Relaxed structures from a DFT study of interstitial Li at the intrinsic stacking fault on (111) in BN (F-43m)

They can include metastable forms and reference structures, such as a clean host or a free molecule. Learned potentials proposed many of the starting structures, and made any amorphous part.

A guest at one site (B132LiN132, charge +1), relaxed in r2SCAN:
265
Lattice="7.6573 -4.4209 0 0 8.8419 0 0 0 22.9619" pbc="T T T"
N 6.348 -2.191 1.534
N 2.567 -0.008 1.535
N 5.105 0.005 1.548
N 7.654 -0.003 1.548
N 1.277 2.227 1.535
N 3.863 2.23 1.534
N 6.386 2.208 1.548
N 2.557 4.418 1.548
N 5.106 4.426 1.548
N 7.643 4.413 1.535
N 1.277 6.592 1.534
N 3.825 6.629 1.548
B 7.552 -2.886 2.025
B 2.659 1.535 2.025
B 1.277 7.983 2.025
B 3.84 -0.743 2.072
B 6.373 -0.72 2.072
B 5.124 1.473 2.072
B 7.648 1.458 2.072
B 1.277 3.697 2.072
B 3.838 3.701 2.072
B 6.37 3.678 2.072
B 2.563 5.879 2.072
B 5.086 5.894 2.072
Li 1.277 0.737 2.596
N 7.642 -2.939 3.647
N 3.83 -0.737 3.635
N 6.38 -0.735 3.635
N 2.568 1.482 3.647
N 5.108 1.474 3.635
N 1.277 3.685 3.635
N 3.831 3.686 3.635
N 6.381 3.684 3.635
N -0.001 5.892 3.635
N 2.554 5.892 3.635
N 5.102 5.895 3.635
N 1.277 8.087 3.647
B 5.106 -1.474 4.164
B 7.654 -1.459 4.169
B 3.843 0.733 4.169
B 6.381 0.737 4.165
B 5.104 2.947 4.164
B 7.647 2.937 4.169
B 2.556 2.962 4.169
B 1.277 5.159 4.164
B 3.829 5.158 4.165
B 6.367 5.154 4.169
B 2.563 7.358 4.169
B 1.277 0.737 4.291
N 2.555 -1.474 5.723
N 5.106 -1.474 5.72
N 3.831 0.735 5.723
N 6.381 0.737 5.72
N 0.001 2.95 5.723
N 2.552 2.95 5.723
N 5.104 2.947 5.72
N 7.655 2.946 5.723
N 1.277 5.159 5.72
N 3.829 5.158 5.72
N 6.38 5.156 5.723
N 1.277 0.737 5.763
B 3.832 -2.213 6.25
B 6.38 -2.21 6.25
B 5.109 -0.002 6.25
B 3.83 2.211 6.25
B 6.378 2.208 6.25
B 0 4.425 6.25
B 2.553 4.425 6.25
B 5.102 4.419 6.25
B 1.277 6.63 6.25
B 2.567 -0.008 6.265
B 1.277 2.227 6.265
B 7.643 4.413 6.265
N 3.83 -2.211 7.803
N 6.382 -2.211 7.803
N 2.556 -0.002 7.809
N 5.106 -0.001 7.803
N 1.277 2.214 7.809
N 3.829 2.21 7.803
N 6.38 2.21 7.803
N 0.001 4.422 7.803
N 2.553 4.422 7.803
N 5.104 4.42 7.803
N 7.654 4.419 7.809
N 1.277 6.632 7.803
B 5.105 -2.948 8.329
B 7.656 -2.946 8.332
B 3.832 -0.739 8.332
B 6.382 -0.736 8.329
B 2.555 1.475 8.332
B 5.105 1.473 8.329
B 1.277 3.688 8.332
B 3.828 3.685 8.329
B 6.378 3.682 8.332
B 0 5.895 8.329
B 2.553 5.895 8.329
B 1.277 8.103 8.332
N 5.105 -2.948 9.884
N 1.277 -0.737 9.884
N 3.83 -0.737 9.885
N 6.382 -0.737 9.884
N 0 1.474 9.884
N 2.553 1.474 9.884
N 5.105 1.473 9.884
N 1.277 3.685 9.885
N 3.829 3.684 9.884
N 6.38 3.683 9.885
N 0 5.895 9.884
N 2.553 5.895 9.884
B 6.381 -3.684 10.413
B 2.553 -1.474 10.413
B 5.106 -1.474 10.413
B 1.277 0.737 10.412
B 3.83 0.737 10.413
B 6.381 0.737 10.412
B 0 2.948 10.413
B 2.553 2.948 10.413
B 5.105 2.947 10.413
B 1.277 5.159 10.413
B 3.829 5.158 10.412
B 0 7.368 10.413
N 6.381 -3.684 11.981
N 2.553 -1.474 11.981
N 5.106 -1.474 11.982
N 1.277 0.737 11.981
N 3.829 0.737 11.981
N 6.381 0.737 11.981
N 0 2.947 11.981
N 2.553 2.947 11.981
N 5.105 2.947 11.982
N 1.277 5.158 11.982
N 3.829 5.158 11.981
N 0 7.368 11.981
B 5.105 -2.947 12.511
B 1.277 -0.737 12.51
B 3.829 -0.737 12.511
B 6.382 -0.737 12.511
B 0 1.474 12.51
B 2.553 1.474 12.51
B 5.105 1.474 12.511
B 1.277 3.684 12.51
B 3.829 3.684 12.511
B 6.381 3.684 12.51
B 0 5.895 12.511
B 2.553 5.895 12.511
N 5.105 -2.947 14.082
N 1.277 -0.737 14.082
N 3.829 -0.737 14.082
N 6.381 -0.737 14.082
N 0 1.474 14.082
N 2.553 1.474 14.082
N 5.105 1.474 14.082
N 1.277 3.684 14.082
N 3.829 3.684 14.082
N 6.381 3.684 14.082
N 0 5.895 14.082
N 2.553 5.895 14.082
B 6.381 -3.684 14.604
B 2.553 -1.474 14.604
B 5.105 -1.474 14.604
B 1.277 0.737 14.604
B 3.829 0.737 14.604
B 6.381 0.737 14.604
B 0 2.947 14.604
B 2.553 2.947 14.604
B 5.105 2.947 14.604
B 1.277 5.158 14.604
B 3.829 5.158 14.604
B 0 7.368 14.604
N 6.381 -3.684 16.166
N 2.553 -1.474 16.166
N 5.105 -1.474 16.166
N 1.277 0.737 16.166
N 3.829 0.737 16.166
N 6.381 0.737 16.166
N 0 2.947 16.166
N 2.553 2.947 16.166
N 5.105 2.947 16.166
N 1.277 5.158 16.166
N 3.829 5.158 16.166
N 0 7.368 16.166
B 3.829 -2.21 16.683
B 6.381 -2.21 16.683
B 0 0 16.682
B 2.553 0 16.682
B 5.105 0 16.683
B 1.277 2.21 16.682
B 3.829 2.21 16.683
B 6.382 2.21 16.683
B 0 4.421 16.683
B 2.553 4.421 16.683
B 5.105 4.421 16.683
B 1.277 6.631 16.683
N 3.829 -2.21 18.25
N 6.381 -2.21 18.25
N 0.001 0 18.249
N 2.553 0 18.249
N 5.105 0 18.25
N 1.277 2.21 18.249
N 3.829 2.211 18.25
N 6.382 2.21 18.25
N 0 4.421 18.25
N 2.553 4.421 18.25
N 5.105 4.421 18.25
N 1.277 6.631 18.25
B 5.105 -2.947 18.763
B 1.277 -0.737 18.763
B 3.829 -0.737 18.763
B 6.381 -0.737 18.763
B 0 1.474 18.763
B 2.553 1.474 18.763
B 5.106 1.474 18.763
B 1.277 3.684 18.763
B 3.829 3.684 18.763
B 6.382 3.684 18.763
B 0 5.894 18.763
B 2.553 5.894 18.763
N 5.105 -2.947 20.334
N 1.277 -0.737 20.334
N 3.828 -0.736 20.333
N 6.381 -0.736 20.334
N 0 1.474 20.334
N 2.553 1.474 20.334
N 5.106 1.474 20.334
N 1.277 3.683 20.333
N 3.83 3.684 20.334
N 6.382 3.685 20.333
N 0 5.894 20.334
N 2.553 5.894 20.334
B 6.38 -3.684 20.844
B 2.553 -1.475 20.844
B 5.103 -1.472 20.844
B 1.277 0.737 20.844
B 3.83 0.737 20.844
B 6.381 0.737 20.847
B -0.001 2.948 20.844
B 2.554 2.948 20.844
B 5.108 2.949 20.844
B 1.277 5.155 20.844
B 3.829 5.158 20.847
B 0 7.367 20.844
N 6.38 -3.682 22.418
N 5.101 -1.471 22.417
N 7.655 -1.473 22.418
N 1.277 0.737 22.42
N 3.831 0.739 22.418
N 6.381 0.737 22.421
N 2.555 2.948 22.418
N 5.11 2.95 22.417
N 1.277 5.153 22.417
N 3.829 5.158 22.421
N 0.001 7.366 22.418
N 2.552 7.366 22.418
B 6.371 -2.205 22.917
B 2.556 -0.002 22.921
B 5.106 0.002 22.934
B 7.656 0 22.934
B 1.277 2.215 22.921
B 3.839 2.216 22.917
B 6.383 2.209 22.934
B 2.555 4.421 22.934
B 5.104 4.423 22.934
B 7.654 4.419 22.921
B 1.277 6.62 22.917
B 3.828 6.63 22.934

A guest at one site (B132LiN132, charge +1), relaxed in r2SCAN:
265
Lattice="7.6573 -4.4209 0 0 8.8419 0 0 0 22.9619" pbc="T T T"
N 3.829 -2.21 1.546
N 6.381 -2.21 1.546
N 0 0 1.545
N 2.552 0 1.545
N 5.105 0 1.545
N 1.276 2.211 1.545
N 3.828 2.211 1.545
N 6.381 2.211 1.546
N 0 4.421 1.546
N 2.552 4.421 1.545
N 5.105 4.421 1.546
N 1.276 6.632 1.546
B 5.105 -2.947 2.067
B 1.276 -0.737 2.067
B 3.829 -0.737 2.067
B 6.381 -0.737 2.067
B 0 1.474 2.067
B 2.552 1.474 2.067
B 5.105 1.474 2.067
B 1.276 3.684 2.067
B 3.829 3.684 2.067
B 6.381 3.684 2.067
B 0 5.895 2.067
B 2.552 5.895 2.067
N 5.105 -2.947 3.627
N 1.276 -0.737 3.626
N 3.829 -0.737 3.626
N 6.381 -0.737 3.626
N 0 1.474 3.626
N 2.552 1.474 3.626
N 5.105 1.474 3.626
N 1.276 3.684 3.626
N 3.829 3.684 3.626
N 6.381 3.684 3.626
N 0 5.895 3.627
N 2.552 5.895 3.626
B 6.381 -3.684 4.146
B 2.552 -1.474 4.146
B 5.105 -1.474 4.146
B 1.276 0.737 4.146
B 3.829 0.737 4.146
B 6.381 0.737 4.146
B 0 2.947 4.146
B 2.552 2.947 4.146
B 5.105 2.947 4.146
B 1.276 5.158 4.146
B 3.829 5.158 4.146
B 0 7.368 4.146
N 6.381 -3.684 5.708
N 2.552 -1.474 5.708
N 5.105 -1.474 5.708
N 1.276 0.737 5.708
N 3.829 0.737 5.708
N 6.381 0.737 5.708
N 0 2.947 5.708
N 2.552 2.947 5.708
N 5.105 2.947 5.708
N 1.276 5.158 5.708
N 3.829 5.158 5.708
N 0 7.368 5.708
B 3.829 -2.21 6.225
B 6.381 -2.21 6.225
B 0 0 6.225
B 2.552 0 6.225
B 5.105 0 6.225
B 1.276 2.211 6.225
B 3.829 2.211 6.225
B 6.381 2.211 6.225
B 0 4.421 6.225
B 2.552 4.421 6.225
B 5.105 4.421 6.225
B 1.276 6.631 6.225
N 3.829 -2.211 7.791
N 6.381 -2.21 7.791
N 0 0 7.791
N 2.552 0 7.791
N 5.105 0 7.791
N 1.276 2.211 7.791
N 3.829 2.211 7.791
N 6.381 2.211 7.791
N 0 4.421 7.791
N 2.552 4.421 7.791
N 5.105 4.421 7.791
N 1.276 6.631 7.791
B 5.105 -2.947 8.305
B 1.276 -0.737 8.305
B 3.829 -0.737 8.305
B 6.381 -0.737 8.305
B -0.001 1.474 8.305
B 2.552 1.474 8.304
B 5.105 1.474 8.305
B 1.276 3.685 8.305
B 3.829 3.685 8.305
B 6.381 3.684 8.305
B 0 5.895 8.305
B 2.552 5.895 8.305
N 5.105 -2.947 9.875
N 7.656 -2.947 9.874
N 3.829 -0.738 9.874
N 6.381 -0.737 9.875
N 2.552 1.474 9.873
N 5.106 1.474 9.874
N 1.276 3.685 9.874
N 3.829 3.685 9.874
N 6.381 3.684 9.875
N 0 5.895 9.875
N 2.552 5.895 9.875
N 1.276 8.104 9.874
B 2.552 -1.474 10.39
B 5.106 -1.474 10.392
B 1.274 0.736 10.387
B 3.831 0.736 10.387
B 6.382 0.736 10.392
B -0.001 2.948 10.39
B 2.552 2.95 10.387
B 5.105 2.948 10.39
B 7.656 2.947 10.392
B 1.276 5.159 10.392
B 3.829 5.159 10.392
B 6.38 5.157 10.392
N 5.106 -1.475 11.977
N 7.656 -1.473 11.976
N 1.273 0.735 11.971
N 3.831 0.735 11.971
N 6.383 0.736 11.977
N 5.106 2.948 11.976
N 7.656 2.946 11.977
N 2.552 2.951 11.971
N 1.276 5.16 11.977
N 3.829 5.16 11.977
N 6.379 5.157 11.977
N 2.552 7.367 11.976
B 5.105 -2.947 12.5
B 7.651 -2.946 12.489
B 3.831 -0.743 12.489
B 6.382 -0.737 12.499
B 2.552 1.474 12.467
B 5.111 1.475 12.489
B 1.272 3.689 12.489
B 3.832 3.689 12.489
B 6.38 3.684 12.499
B 0 5.895 12.5
B 2.552 5.895 12.499
B 1.274 8.099 12.489
N 2.552 1.474 14.031
N 7.644 -2.95 14.078
N 5.105 -2.947 14.086
N 3.837 -0.746 14.078
N 6.386 -0.74 14.087
N 5.118 1.471 14.078
N 1.272 3.697 14.078
N 3.833 3.697 14.078
N 6.376 3.681 14.087
N 0 5.895 14.086
N 2.552 5.901 14.087
N 1.267 8.095 14.078
B 5.115 -1.482 14.61
B 7.656 -1.473 14.608
B 1.211 0.699 14.556
B 3.894 0.699 14.556
B 6.394 0.733 14.61
B 5.106 2.948 14.608
B 7.647 2.939 14.61
B 2.552 3.023 14.556
B 1.274 5.171 14.61
B 3.831 5.171 14.61
B 6.368 5.153 14.61
B 2.552 7.367 14.608
Li 2.552 1.474 15.65
N 5.109 -1.478 16.178
N 7.647 -1.468 16.181
N 1.233 0.712 16.194
N 3.872 0.712 16.194
N 6.387 0.736 16.178
N 7.653 2.943 16.178
N 2.552 2.997 16.194
N 5.115 2.953 16.181
N 1.274 5.163 16.178
N 3.831 5.163 16.178
N 6.375 5.157 16.178
N 2.552 7.357 16.181
B 6.373 -2.214 16.707
B 5.132 -0.016 16.714
B 7.656 0.009 16.707
B 6.389 2.207 16.707
B 5.106 4.43 16.707
B 7.63 4.405 16.714
B 2.552 4.452 16.714
B 1.269 6.626 16.707
B 3.836 6.626 16.707
B 2.552 -0.073 16.754
B 1.213 2.247 16.754
B 3.892 2.247 16.754
N 3.83 -2.211 18.265
N 6.38 -2.212 18.265
N 2.552 -0.008 18.274
N 5.11 -0.003 18.268
N 1.269 2.215 18.274
N 3.836 2.215 18.274
N 6.382 2.209 18.265
N 0.001 4.423 18.265
N 2.552 4.428 18.268
N 5.104 4.423 18.265
N 7.652 4.418 18.268
N 1.274 6.631 18.265
B 7.647 -2.951 18.8
B 5.105 -2.947 18.794
B 3.837 -0.744 18.8
B 6.384 -0.739 18.796
B 2.552 1.474 18.794
B 5.115 1.47 18.8
B 1.274 3.695 18.8
B 3.83 3.695 18.8
B 6.378 3.682 18.796
B 0 5.895 18.794
B 2.552 5.898 18.796
B 1.268 8.098 18.8
N 5.105 -2.947 20.347
N 7.656 -2.948 20.348
N 3.83 -0.738 20.348
N 6.383 -0.738 20.347
N 2.552 1.474 20.343
N 5.106 1.473 20.348
N 1.276 3.686 20.348
N 3.828 3.686 20.348
N 6.379 3.683 20.347
N 0 5.895 20.347
N 2.552 5.897 20.347
N 1.274 8.104 20.348
B 2.552 -1.474 20.874
B 5.106 -1.475 20.874
B 1.275 0.736 20.873
B 3.83 0.736 20.873
B 6.383 0.736 20.874
B 0 2.948 20.874
B 2.552 2.949 20.873
B 5.105 2.948 20.874
B 7.656 2.946 20.874
B 1.276 5.16 20.874
B 3.829 5.16 20.874
B 6.379 5.157 20.874
N 6.381 -3.684 22.427
N 2.552 -1.473 22.427
N 5.105 -1.474 22.427
N 1.276 0.737 22.426
N 3.828 0.737 22.426
N 6.381 0.737 22.427
N 0 2.947 22.427
N 2.552 2.947 22.426
N 5.104 2.947 22.427
N 1.276 5.158 22.427
N 3.828 5.158 22.427
N -0.001 7.368 22.427
B 3.829 -2.21 22.952
B 6.381 -2.211 22.952
B 0 0 22.951
B 2.552 0 22.951
B 5.105 0 22.951
B 1.276 2.211 22.951
B 3.829 2.211 22.951
B 6.381 2.21 22.952
B 0 4.421 22.952
B 2.552 4.421 22.951
B 5.105 4.421 22.952
B 1.276 6.632 22.952

A guest at one site (B132LiN132, charge +1), relaxed in r2SCAN:
265
Lattice="7.6573 -4.4209 0 0 8.8419 0 0 0 22.9619" pbc="T T T"
N 3.828 -2.21 1.539
N 6.38 -2.21 1.538
N -0.001 0 1.538
N 2.553 0 1.538
N 5.105 0.001 1.539
N 1.276 2.211 1.538
N 3.83 2.211 1.538
N 6.381 2.211 1.539
N 0 4.421 1.539
N 2.553 4.421 1.539
N 5.105 4.422 1.539
N 1.276 6.63 1.538
B 7.655 -2.946 2.047
B 2.554 1.475 2.047
B 1.276 8.103 2.047
B 5.104 -2.947 2.051
B 3.83 -0.737 2.051
B 6.38 -0.736 2.051
B 5.106 1.474 2.051
B 1.276 3.685 2.051
B 3.83 3.685 2.051
B 6.38 3.684 2.051
B 0 5.894 2.051
B 2.553 5.894 2.051
N 5.103 -2.947 3.624
N 7.654 -2.945 3.619
N 3.83 -0.738 3.624
N 6.38 -0.736 3.624
N 2.555 1.476 3.619
N 5.106 1.474 3.624
N 1.276 3.686 3.624
N 3.83 3.685 3.624
N 6.379 3.683 3.624
N 0 5.893 3.624
N 2.553 5.893 3.624
N 1.276 8.102 3.619
B 5.106 -1.474 4.14
B 7.654 -1.468 4.13
B 1.276 0.737 4.108
B 3.835 0.737 4.13
B 6.381 0.737 4.14
B 5.103 2.947 4.14
B 7.654 2.942 4.13
B 2.556 2.953 4.13
B 1.276 5.16 4.14
B 3.829 5.158 4.14
B 6.375 5.158 4.13
B 2.555 7.363 4.13
N 5.11 -1.476 5.716
N 7.653 -1.461 5.707
N 1.276 0.737 5.661
N 3.841 0.734 5.707
N 6.381 0.737 5.715
N 5.1 2.945 5.716
N 7.649 2.938 5.707
N 2.556 2.96 5.707
N 1.276 5.164 5.716
N 3.829 5.158 5.715
N 6.369 5.155 5.707
N 2.561 7.359 5.707
B 6.38 -2.209 6.235
B 2.617 -0.037 6.182
B 5.117 -0.004 6.236
B 7.655 0.013 6.236
B 3.83 2.211 6.235
B 6.371 2.202 6.236
B 1.276 2.285 6.182
B 2.555 4.434 6.236
B 5.092 4.417 6.236
B 7.593 4.384 6.182
B 1.276 6.63 6.235
B 3.839 6.623 6.236
Li 1.276 0.737 7.279
N 6.371 -2.204 7.808
N 2.596 -0.025 7.822
N 5.111 -0.001 7.805
N 7.655 0.006 7.805
N 3.839 2.217 7.808
N 6.377 2.206 7.805
N 1.276 2.261 7.822
N 2.555 4.427 7.805
N 5.099 4.42 7.805
N 7.614 4.396 7.822
N 1.276 6.62 7.808
N 3.832 6.627 7.805
B 3.856 -0.752 8.341
B 6.38 -0.728 8.334
B 5.113 1.47 8.334
B 7.65 1.469 8.334
B 1.276 3.716 8.341
B 3.829 3.693 8.334
B 6.354 3.669 8.341
B 2.56 5.89 8.334
B 5.097 5.891 8.334
B 7.594 -2.911 8.382
B 2.616 1.51 8.382
B 1.276 8.032 8.382
N 7.65 -2.943 9.901
N 3.834 -0.74 9.895
N 6.382 -0.735 9.892
N 2.56 1.478 9.901
N 5.106 1.472 9.892
N 7.656 1.474 9.892
N 1.276 3.691 9.895
N 3.828 3.686 9.892
N 6.375 3.681 9.895
N 2.554 5.895 9.892
N 5.104 5.893 9.892
N 1.276 8.097 9.901
B 5.108 -1.475 10.427
B 7.655 -1.463 10.431
B 1.276 0.737 10.426
B 3.839 0.733 10.431
B 6.381 0.737 10.426
B 5.102 2.946 10.427
B 7.649 2.941 10.431
B 2.554 2.958 10.431
B 1.276 5.162 10.427
B 3.829 5.158 10.426
B 6.371 5.154 10.431
B 2.561 7.362 10.431
N 2.554 -1.474 11.991
N 5.106 -1.474 11.991
N 1.276 0.737 11.986
N 3.83 0.736 11.991
N 6.381 0.737 11.99
N 0 2.95 11.991
N 2.552 2.95 11.991
N 5.103 2.947 11.991
N 7.655 2.947 11.991
N 1.276 5.16 11.991
N 3.829 5.158 11.99
N 6.379 5.157 11.991
B 5.104 -2.947 12.526
B 7.656 -2.946 12.524
B 3.83 -0.738 12.526
B 6.381 -0.736 12.526
B 2.553 1.474 12.524
B 5.106 1.474 12.526
B 1.276 3.686 12.526
B 3.829 3.685 12.526
B 6.379 3.683 12.526
B 0 5.894 12.526
B 2.553 5.894 12.526
B 1.276 8.104 12.524
N 5.105 -2.947 14.09
N 1.276 -0.736 14.088
N 3.829 -0.737 14.089
N 6.381 -0.736 14.09
N 0 1.474 14.088
N 2.552 1.474 14.088
N 5.105 1.474 14.09
N 1.276 3.685 14.089
N 3.829 3.684 14.09
N 6.381 3.684 14.089
N 0 5.895 14.09
N 2.553 5.895 14.09
B 6.381 -3.684 14.616
B 2.553 -1.474 14.616
B 5.105 -1.474 14.617
B 1.276 0.737 14.616
B 3.829 0.737 14.616
B 6.381 0.737 14.617
B 0 2.948 14.616
B 2.552 2.948 14.616
B 5.105 2.947 14.617
B 1.276 5.158 14.617
B 3.829 5.158 14.617
B 0 7.368 14.616
N 6.381 -3.684 16.171
N 2.552 -1.473 16.171
N 5.105 -1.473 16.172
N 1.276 0.737 16.171
N 3.828 0.737 16.171
N 6.381 0.737 16.172
N 0 2.947 16.171
N 2.552 2.947 16.171
N 5.105 2.948 16.172
N 1.276 5.158 16.172
N 3.829 5.158 16.172
N 0 7.369 16.171
B 3.829 -2.21 16.694
B 6.381 -2.21 16.694
B 0 0 16.693
B 2.552 0 16.693
B 5.105 0 16.694
B 1.276 2.211 16.693
B 3.829 2.211 16.694
B 6.381 2.211 16.694
B 0 4.421 16.694
B 2.552 4.421 16.694
B 5.105 4.421 16.694
B 1.276 6.632 16.694
N 3.829 -2.21 18.253
N 6.381 -2.21 18.253
N 0 0 18.253
N 2.552 0 18.253
N 5.105 0 18.253
N 1.276 2.211 18.253
N 3.829 2.211 18.253
N 6.381 2.211 18.253
N 0 4.421 18.253
N 2.552 4.421 18.253
N 5.105 4.421 18.253
N 1.276 6.632 18.253
B 5.105 -2.947 18.772
B 1.276 -0.737 18.772
B 3.829 -0.737 18.772
B 6.381 -0.737 18.772
B 0 1.474 18.772
B 2.552 1.474 18.772
B 5.105 1.474 18.772
B 1.276 3.684 18.772
B 3.829 3.684 18.772
B 6.381 3.684 18.772
B 0 5.895 18.772
B 2.552 5.895 18.772
N 5.105 -2.947 20.335
N 1.276 -0.737 20.335
N 3.829 -0.737 20.334
N 6.381 -0.737 20.335
N 0 1.474 20.335
N 2.552 1.474 20.335
N 5.105 1.474 20.335
N 1.276 3.684 20.334
N 3.829 3.684 20.335
N 6.381 3.684 20.334
N 0 5.895 20.335
N 2.552 5.895 20.335
B 6.381 -3.684 20.851
B 2.552 -1.473 20.851
B 5.105 -1.473 20.851
B 1.276 0.737 20.851
B 3.829 0.737 20.851
B 6.381 0.737 20.851
B 0 2.948 20.851
B 2.552 2.948 20.851
B 5.105 2.948 20.851
B 1.276 5.158 20.851
B 3.829 5.158 20.851
B 0 7.368 20.851
N 6.381 -3.684 22.417
N 2.552 -1.474 22.417
N 5.104 -1.473 22.417
N 1.276 0.737 22.417
N 3.829 0.737 22.417
N 6.381 0.737 22.417
N 0 2.948 22.417
N 2.553 2.948 22.417
N 5.105 2.948 22.417
N 1.276 5.158 22.417
N 3.829 5.158 22.417
N 0 7.368 22.417
B 3.828 -2.21 22.931
B 6.38 -2.21 22.931
B 0 0 22.931
B 2.553 0 22.931
B 5.105 0 22.931
B 1.276 2.211 22.931
B 3.829 2.211 22.931
B 6.381 2.211 22.931
B 0 4.421 22.931
B 2.553 4.421 22.931
B 5.105 4.421 22.931
B 1.276 6.631 22.931
